Relaxed crystal structures

ZrMoP2 (Imm2), relaxed in r2SCAN:
{"group": "Imm2", "cell": {"a": 3.43, "b": 3.272, "c": 11.684}, "sites": [["Zr", "2a", 0, 0, 0], ["Mo", "2b", 0, 0.5, 0.2513], ["P", "2a", 0, 0, 0.4069], ["P", "2b", 0, 0.5, 0.6721]]}

ZrVP (I4/mmm), relaxed in r2SCAN:
{"group": "I4/mmm", "cell": {"a": 3.656, "c": 13.91}, "sites": [["V", "4c", 0, 0.5, 0], ["Zr", "4e", 0, 0, 0.3255], ["P", "4e", 0, 0, 0.1247]]}

ZrBeP (P4/nmm), relaxed in PBEsol:
{"group": "P4/nmm", "origin": 2, "cell": {"a": 3.549, "c": 6.553}, "sites": [["Be", "2a", 0.75, 0.25, 0], ["Zr", "2c", 0.25, 0.25, 0.6598], ["P", "2c", 0.25, 0.25, 0.2419]]}
